Relaxed structures: Cmc21 Si2N2O(110) on R32 Ga7Te10(01-12)

6 cells of Si2N2O(110) on 1 of Ga7Te10(01-12), with [1-10] along [01-1-1]; the film is strained by −1.1% and −2.0% in the plane and +0.9% along its normal. The learned potential PET-MAD placed the film on the substrate, for up to three pairs of terminations. DFT then relaxed up to 6 Å on each side of the interface, with the rest of the substrate held and the rest of the film rigid, and the same atoms of each slab alone.

The interface (56 Ga, 96 N, 48 O, 96 Si and 80 Te atoms), relaxed in r2SCAN+rVV10:
376
Lattice="10.2237 0 0 0 14.3833 0 0 0 60.48" pbc="T T F"
Te 0.302 5.993 6.588
Te 7.864 12.611 7.419
Ga 4.647 3.674 7.482
Ga 9.065 10.288 7.698
Te 8.714 2.454 7.829
Te 7.324 8.446 7.81
Te 1.292 10.125 8.085
Te 4.728 0.679 8.19
Ga 9.472 0.109 8.273
Ga 1.19 7.513 8.341
Te 3.774 7.214 8.928
Te 2.015 3.575 9.059
Ga 6.684 1.876 9.406
Te 4.523 11.44 9.559
Te 1.132 13.74 9.866
Ga 2.994 1.349 10.049
Ga 6.935 12.198 9.961
Te 6.25 4.316 10.232
Ga 8.119 8.37 10.272
Ga 3.726 4.992 10.401
Te 10.017 6.6 10.534
Ga 4.259 9.128 10.687
Te 8.829 10.8 11.212
Te 7.218 0.077 11.337
Ga 9.834 0.29 11.877
Te 9.843 2.925 11.928
Te 6.194 7.913 12.044
Te 2.182 9.566 12.322
Te 3.702 1.228 12.553
Ga 1.039 7.192 12.79
Te 3.054 5.436 12.948
Ga 1.985 3.023 13.181
Ga 7.157 10.139 13.172
Te 5.43 11.927 13.794
Te 0.318 13.109 13.794
Ga 8.876 3.023 14.406
Ga 3.703 10.139 14.415
Te 7.806 5.436 14.639
Ga 9.821 7.192 14.797
Te 7.158 1.228 15.034
Te 8.678 9.566 15.265
Te 4.666 7.913 15.543
Ga 1.062 0.242 15.746
Te 1.009 2.889 15.663
Te 3.673 0 16.24
Te 2.024 10.773 16.391
Te 4.481 4.233 16.783
Ga 6.587 9.157 16.877
Te 0.924 6.572 17.038
Ga 6.927 4.984 17.121
Ga 2.798 8.413 17.383
Ga 7.956 1.222 17.469
Ga 3.827 12.176 17.732
Te 9.83 13.764 17.814
Ga 4.167 1.965 17.976
Te 6.273 11.425 18.07
Te 8.73 3.581 18.461
Te 7.081 7.192 18.613
Ga 9.692 7.434 19.107
Te 9.745 10.081 19.19
Te 6.088 0.721 19.31
Te 2.076 2.375 19.588
Te 3.596 8.42 19.818
Ga 0.933 0 20.056
Te 2.948 12.628 20.214
Ga 7.051 2.947 20.437
Ga 1.878 10.214 20.447
Te 5.324 4.735 21.059
Te 0.212 5.918 21.059
Ga 3.597 2.947 21.681
Ga 8.77 10.214 21.672
Te 7.7 12.628 21.905
Ga 9.715 0 22.063
Te 7.052 8.42 22.3
Te 8.572 2.375 22.531
Te 4.56 0.721 22.809
Te 0.903 10.081 22.928
Ga 0.956 7.434 23.012
Te 3.567 7.192 23.506
Te 1.918 3.581 23.657
Te 4.375 11.425 24.049
Ga 6.481 1.965 24.142
Te 0.818 13.764 24.304
Ga 6.821 12.176 24.387
Ga 2.692 1.222 24.649
Ga 7.85 8.413 24.735
Ga 3.721 4.984 24.998
Te 9.724 6.572 25.08
Ga 4.061 9.157 25.242
Te 6.167 4.233 25.336
Te 8.624 10.773 25.727
Te 6.975 0 25.878
Ga 9.586 0.242 26.373
Te 9.639 2.889 26.456
Te 5.982 7.913 26.576
Te 1.97 9.566 26.854
Te 3.49 1.228 27.084
Ga 0.827 7.192 27.322
Te 2.842 5.436 27.48
Ga 1.772 3.023 27.713
Ga 6.945 10.139 27.703
Te 5.218 11.927 28.325
Te 0.106 13.109 28.325
Ga 8.664 3.023 28.938
Ga 3.491 10.139 28.947
Te 7.594 5.436 29.171
Ga 9.609 7.192 29.329
Te 6.946 1.228 29.566
Te 8.466 9.566 29.797
Te 4.443 7.876 29.959
Te 0.841 2.906 30.163
Ga 0.82 0.258 30.316
Te 3.453 14.296 30.752
Te 1.855 10.669 30.986
Ga 6.316 9.115 31.343
Te 4.433 4.054 31.508
Te 0.485 6.572 31.618
Ga 6.846 5.128 31.67
Ga 2.456 8.138 31.744
Ga 7.728 1.2 32.086
Ga 3.711 12.069 32.243
Te 6.16 11.429 32.475
Te 9.805 14.103 32.526
Ga 4.179 1.631 32.621
Te 8.707 3.711 32.764
Te 6.594 7.258 33.139
Te 6.061 0.654 33.998
Te 9.311 10.75 34.128
Te 3.813 4.803 34.28
Te 3.306 8.341 34.259
Te 2.309 2.501 34.375
Te 2.502 12.729 34.499
Ga 1.631 10.202 34.909
Ga 7.961 3.767 35.213
Ga 8.29 8.639 35.226
Ga 9.947 14.242 35.834
N 7.822 5.152 36.517
N 2.828 5.267 36.509
N 2.566 10.157 36.613
N 8.156 0.387 36.673
Si 8.244 6.796 36.673
Si 3.14 6.889 36.662
Si 8.348 11.424 36.697
N 2.956 0.312 36.792
Si 3.202 1.916 36.761
Si 8.283 2.066 36.762
N 7.947 9.815 36.75
Si 3.125 11.743 36.759
O 4.704 2.466 37.1
O 4.655 7.256 37.126
O 4.669 11.928 37.138
O 9.828 2.454 37.172
O 9.761 7.077 37.182
O 9.794 12.02 37.174
N 7.219 12.334 37.618
N 2.045 7.659 37.713
N 2.137 2.814 37.771
N 7.229 2.774 37.922
N 7.199 7.489 37.873
N 2.095 12.422 37.928
Si 2.353 4.505 37.967
Si 2.215 9.326 38.049
Si 7.439 14.026 38.02
Si 7.396 4.476 38.076
Si 7.381 9.157 38.205
Si 2.341 14.098 38.199
Si 0.685 2.104 38.343
Si 5.733 2.057 38.316
Si 0.654 6.848 38.325
Si 5.696 6.835 38.327
Si 5.777 11.621 38.283
Si 0.645 11.676 38.392
N 5.931 0.364 38.542
N 0.799 0.414 38.632
N 0.892 5.192 38.599
N 5.919 5.168 38.608
N 0.74 9.992 38.633
N 5.923 9.953 38.624
O 3.381 4.762 39.217
O 8.532 4.803 39.196
O 3.336 9.564 39.207
O 8.415 14.197 39.324
O 8.411 9.442 39.429
O 3.344 14.284 39.478
Si 10.034 4.483 39.736
N 0.161 2.81 39.817
N 5.209 2.754 39.81
Si 4.865 4.437 39.754
N 0.182 7.577 39.813
N 5.2 7.573 39.809
Si 9.972 9.233 39.805
Si 4.833 9.253 39.753
N 0.125 12.386 39.847
N 5.336 12.368 39.778
Si 4.92 14.04 39.765
Si 9.96 14.056 39.782
N 5.163 0.371 41.318
N 10.197 0.404 41.311
N 5.095 5.175 41.299
N 10.208 5.185 41.301
N 0.007 9.977 41.325
N 5.069 9.981 41.295
Si 5.465 11.651 41.347
Si 0.349 2.073 41.359
Si 5.462 2.052 41.361
Si 0.352 6.851 41.362
Si 5.455 6.851 41.356
Si 0.35 11.65 41.375
O 1.854 2.341 41.885
O 6.966 2.341 41.885
O 1.854 7.135 41.885
O 6.966 7.135 41.885
O 1.854 11.929 41.885
O 6.966 11.929 41.885
N 4.399 2.794 42.493
N 9.511 2.794 42.493
N 4.399 7.589 42.493
N 9.511 7.589 42.493
N 4.399 12.383 42.493
N 9.511 12.383 42.493
Si 4.613 4.461 42.793
Si 9.725 4.461 42.793
Si 4.613 9.255 42.793
Si 9.725 9.255 42.793
Si 4.613 14.05 42.793
Si 9.725 14.05 42.793
Si 2.951 2.061 43.041
Si 8.063 2.061 43.041
Si 2.951 6.855 43.041
Si 8.063 6.855 43.041
Si 2.951 11.649 43.041
Si 8.063 11.649 43.041
N 3.166 0.396 43.343
N 8.278 0.396 43.343
N 3.166 5.19 43.343
N 8.278 5.19 43.343
N 3.166 9.984 43.343
N 8.278 9.984 43.343
O 0.593 4.742 43.955
O 5.705 4.742 43.955
O 0.593 9.536 43.955
O 5.705 9.536 43.955
O 0.593 14.331 43.955
O 5.705 14.331 43.955
N 2.461 2.788 44.524
N 7.573 2.788 44.524
Si 2.099 4.458 44.473
Si 7.211 4.458 44.473
N 2.461 7.582 44.524
N 7.573 7.582 44.524
Si 2.099 9.253 44.473
Si 7.211 9.253 44.473
N 2.461 12.377 44.524
N 7.573 12.377 44.524
Si 2.099 14.047 44.473
Si 7.211 14.047 44.473
N 2.278 0.391 46.019
N 7.39 0.391 46.019
N 2.278 5.185 46.019
N 7.39 5.185 46.019
N 2.278 9.98 46.019
N 7.39 9.98 46.019
Si 2.633 2.062 46.071
Si 7.745 2.062 46.071
Si 2.633 6.857 46.071
Si 7.745 6.857 46.071
Si 2.633 11.651 46.071
Si 7.745 11.651 46.071
O 4.136 2.341 46.596
O 9.248 2.341 46.596
O 4.136 7.135 46.596
O 9.248 7.135 46.596
O 4.136 11.929 46.596
O 9.248 11.929 46.596
N 1.57 2.794 47.203
N 6.682 2.794 47.203
N 1.57 7.589 47.203
N 6.682 7.589 47.203
N 1.57 12.383 47.203
N 6.682 12.383 47.203
Si 1.784 4.461 47.503
Si 6.896 4.461 47.503
Si 1.784 9.255 47.503
Si 6.896 9.255 47.503
Si 1.784 14.05 47.503
Si 6.896 14.05 47.503
Si 0.122 2.061 47.751
Si 5.234 2.061 47.751
Si 0.122 6.855 47.751
Si 5.234 6.855 47.751
Si 0.122 11.649 47.751
Si 5.234 11.649 47.751
N 0.337 0.396 48.053
N 5.448 0.396 48.053
N 0.337 5.19 48.053
N 5.448 5.19 48.053
N 0.337 9.984 48.053
N 5.448 9.984 48.053
O 2.876 4.742 48.665
O 7.987 4.742 48.665
O 2.876 9.536 48.665
O 7.987 9.536 48.665
O 2.876 14.331 48.665
O 7.987 14.331 48.665
N 4.733 2.783 49.23
N 9.845 2.783 49.23
Si 4.382 4.454 49.179
Si 9.494 4.454 49.179
N 4.733 7.578 49.23
N 9.845 7.578 49.23
Si 4.382 9.249 49.179
Si 9.494 9.249 49.179
N 4.733 12.372 49.23
N 9.845 12.372 49.23
Si 4.382 14.043 49.179
Si 9.494 14.043 49.179
N 4.596 0.383 50.726
N 9.707 0.383 50.726
N 4.596 5.177 50.726
N 9.707 5.177 50.726
N 4.596 9.971 50.726
N 9.707 9.971 50.726
Si 4.968 2.059 50.771
Si 10.08 2.059 50.771
Si 4.968 6.853 50.771
Si 10.08 6.853 50.771
Si 4.968 11.648 50.771
Si 10.08 11.648 50.771
O 1.393 2.322 51.208
O 6.505 2.322 51.208
O 1.393 7.116 51.208
O 6.505 7.116 51.208
O 1.393 11.911 51.208
O 6.505 11.911 51.208
N 3.916 2.783 51.928
N 9.027 2.783 51.928
N 3.916 7.578 51.928
N 9.027 7.578 51.928
N 3.916 12.372 51.928
N 9.027 12.372 51.928
Si 4.076 4.459 52.196
Si 9.188 4.459 52.196
Si 4.076 9.253 52.196
Si 9.188 9.253 52.196
Si 4.076 14.047 52.196
Si 9.188 14.047 52.196
Si 2.419 2.086 52.48
Si 7.531 2.086 52.48
Si 2.419 6.881 52.48
Si 7.531 6.881 52.48
Si 2.419 11.675 52.48
Si 7.531 11.675 52.48
N 2.616 0.396 52.696
N 7.728 0.396 52.696
N 2.616 5.19 52.696
N 7.728 5.19 52.696
N 2.616 9.984 52.696
N 7.728 9.984 52.696
O 0.022 0.079 53.394
O 5.134 0.079 53.394
O 0.022 4.874 53.394
O 5.134 4.874 53.394
O 0.022 9.668 53.394
O 5.134 9.668 53.394
Si 1.49 4.261 53.497
Si 6.602 4.261 53.497
Si 1.49 9.056 53.497
Si 6.602 9.056 53.497
Si 1.49 13.85 53.497
Si 6.602 13.85 53.497
N 1.84 2.752 53.897
N 6.952 2.752 53.897
N 1.84 7.546 53.897
N 6.952 7.546 53.897
N 1.84 12.341 53.897
N 6.952 12.341 53.897

The strained slab of Cmc21 Si2N2O(110) alone (96 N, 48 O and 96 Si atoms), relaxed in r2SCAN+rVV10:
240
Lattice="10.2237 0 0 0 14.3833 0 0 0 30.72" pbc="T T F"
N 2.886 0.365 6.729
N 7.998 0.365 6.729
N 2.886 5.16 6.729
N 7.998 5.16 6.729
N 2.886 9.954 6.729
N 7.998 9.955 6.729
Si 3.233 1.876 7.119
Si 8.345 1.876 7.119
Si 3.233 6.67 7.119
Si 8.345 6.67 7.119
Si 3.234 11.465 7.119
Si 8.346 11.465 7.119
O 4.701 2.483 7.231
O 9.813 2.484 7.231
O 4.701 7.278 7.232
O 9.813 7.278 7.231
O 4.702 12.072 7.231
O 9.813 12.073 7.231
N 2.102 2.803 7.914
N 7.214 2.803 7.914
N 2.102 7.597 7.914
N 7.214 7.597 7.914
N 2.102 12.392 7.914
N 7.214 12.391 7.914
Si 2.303 4.494 8.141
Si 7.415 4.494 8.141
Si 2.303 9.289 8.14
Si 7.415 9.289 8.14
Si 2.303 14.083 8.141
Si 7.415 14.083 8.14
Si 0.647 2.07 8.429
Si 5.759 2.07 8.429
Si 0.647 6.864 8.429
Si 5.759 6.864 8.429
Si 0.647 11.659 8.429
Si 5.759 11.658 8.429
N 0.802 0.395 8.693
N 5.914 0.395 8.693
N 0.802 5.189 8.693
N 5.914 5.189 8.693
N 0.803 9.984 8.693
N 5.914 9.983 8.693
O 3.324 4.711 9.42
O 8.436 4.711 9.42
O 3.324 9.506 9.42
O 8.436 9.506 9.42
O 3.324 14.3 9.42
O 8.436 14.3 9.42
N 0.134 2.786 9.901
N 5.245 2.786 9.9
Si 4.864 4.464 9.855
Si 9.976 4.464 9.855
N 0.134 7.581 9.901
N 5.246 7.581 9.9
Si 4.864 9.259 9.855
Si 9.976 9.258 9.855
N 0.134 12.375 9.901
N 5.245 12.375 9.901
Si 4.864 14.053 9.855
Si 9.976 14.053 9.855
N 5.1 0.392 11.398
N 10.212 0.392 11.398
N 5.1 5.187 11.398
N 10.212 5.186 11.398
N 5.1 9.981 11.398
N 10.212 9.981 11.398
Si 0.341 2.064 11.452
Si 5.453 2.064 11.452
Si 0.341 6.859 11.452
Si 5.453 6.859 11.452
Si 0.341 11.653 11.452
Si 5.453 11.653 11.452
O 1.845 2.346 11.973
O 6.957 2.346 11.973
O 1.845 7.14 11.973
O 6.957 7.14 11.973
O 1.845 11.935 11.973
O 6.957 11.935 11.973
N 4.391 2.8 12.581
N 9.502 2.8 12.581
N 4.391 7.594 12.581
N 9.502 7.594 12.581
N 4.391 12.389 12.581
N 9.502 12.389 12.581
Si 4.605 4.466 12.881
Si 9.716 4.466 12.881
Si 4.605 9.261 12.881
Si 9.716 9.261 12.881
Si 4.605 14.055 12.881
Si 9.716 14.055 12.881
Si 2.942 2.066 13.129
Si 8.054 2.066 13.129
Si 2.942 6.861 13.129
Si 8.054 6.861 13.129
Si 2.942 11.655 13.129
Si 8.054 11.655 13.129
N 3.157 0.401 13.431
N 8.269 0.401 13.431
N 3.157 5.196 13.431
N 8.269 5.196 13.431
N 3.157 9.99 13.431
N 8.269 9.99 13.431
O 0.584 4.747 14.043
O 5.696 4.747 14.043
O 0.584 9.542 14.043
O 5.696 9.542 14.043
O 0.584 14.336 14.043
O 5.696 14.336 14.043
N 2.453 2.793 14.613
N 7.564 2.793 14.613
Si 2.09 4.463 14.561
Si 7.202 4.463 14.561
N 2.453 7.588 14.613
N 7.564 7.588 14.613
Si 2.09 9.258 14.561
Si 7.202 9.258 14.561
N 2.453 12.382 14.613
N 7.564 12.382 14.613
Si 2.09 14.052 14.561
Si 7.202 14.052 14.561
N 2.269 0.396 16.107
N 7.381 0.396 16.107
N 2.269 5.191 16.107
N 7.381 5.191 16.107
N 2.269 9.985 16.107
N 7.381 9.985 16.107
Si 2.625 2.068 16.159
Si 7.737 2.068 16.159
Si 2.625 6.862 16.159
Si 7.737 6.862 16.159
Si 2.625 11.656 16.159
Si 7.737 11.656 16.159
O 4.128 2.346 16.684
O 9.24 2.346 16.684
O 4.128 7.14 16.684
O 9.24 7.14 16.684
O 4.128 11.935 16.684
O 9.24 11.935 16.684
N 1.561 2.8 17.291
N 6.673 2.8 17.291
N 1.561 7.594 17.291
N 6.673 7.594 17.291
N 1.561 12.389 17.291
N 6.673 12.389 17.291
Si 1.775 4.466 17.592
Si 6.887 4.466 17.592
Si 1.775 9.261 17.592
Si 6.887 9.261 17.592
Si 1.775 14.055 17.592
Si 6.887 14.055 17.592
Si 0.113 2.066 17.84
Si 5.225 2.066 17.84
Si 0.113 6.861 17.84
Si 5.225 6.861 17.84
Si 0.113 11.655 17.84
Si 5.225 11.655 17.84
N 0.328 0.401 18.142
N 5.44 0.401 18.142
N 0.328 5.196 18.142
N 5.44 5.196 18.142
N 0.328 9.99 18.142
N 5.44 9.99 18.142
O 2.867 4.747 18.754
O 7.979 4.747 18.754
O 2.867 9.542 18.754
O 7.979 9.542 18.754
O 2.867 14.336 18.754
O 7.979 14.336 18.754
N 4.725 2.789 19.319
N 9.836 2.789 19.319
Si 4.374 4.46 19.268
Si 9.486 4.46 19.268
N 4.725 7.583 19.319
N 9.836 7.583 19.319
Si 4.374 9.254 19.268
Si 9.486 9.254 19.268
N 4.725 12.377 19.319
N 9.836 12.377 19.319
Si 4.374 14.049 19.268
Si 9.486 14.049 19.268
N 4.587 0.388 20.814
N 9.699 0.388 20.814
N 4.587 5.182 20.814
N 9.699 5.182 20.814
N 4.587 9.977 20.814
N 9.699 9.977 20.814
Si 4.959 2.064 20.859
Si 10.071 2.064 20.859
Si 4.959 6.859 20.859
Si 10.071 6.859 20.859
Si 4.959 11.653 20.859
Si 10.071 11.653 20.859
O 1.384 2.327 21.297
O 6.496 2.327 21.297
O 1.384 7.122 21.297
O 6.496 7.122 21.297
O 1.384 11.916 21.297
O 6.496 11.916 21.297
N 3.907 2.789 22.017
N 9.019 2.789 22.017
N 3.907 7.583 22.017
N 9.019 7.583 22.017
N 3.907 12.378 22.017
N 9.019 12.378 22.017
Si 4.067 4.464 22.285
Si 9.179 4.464 22.285
Si 4.067 9.258 22.285
Si 9.179 9.258 22.285
Si 4.067 14.053 22.285
Si 9.179 14.053 22.285
Si 2.411 2.092 22.569
Si 7.522 2.092 22.569
Si 2.411 6.886 22.569
Si 7.522 6.886 22.569
Si 2.411 11.681 22.569
Si 7.522 11.681 22.569
N 2.608 0.401 22.785
N 7.719 0.401 22.785
N 2.608 5.195 22.785
N 7.719 5.195 22.785
N 2.608 9.99 22.785
N 7.719 9.99 22.785
O 0.014 0.085 23.483
O 5.126 0.085 23.483
O 0.014 4.879 23.483
O 5.126 4.879 23.483
O 0.014 9.674 23.483
O 5.126 9.674 23.483
Si 1.481 4.267 23.585
Si 6.593 4.267 23.585
Si 1.481 9.061 23.585
Si 6.593 9.061 23.585
Si 1.481 13.856 23.585
Si 6.593 13.856 23.585
N 1.832 2.757 23.985
N 6.943 2.757 23.985
N 1.832 7.552 23.985
N 6.943 7.552 23.985
N 1.832 12.346 23.985
N 6.943 12.346 23.985
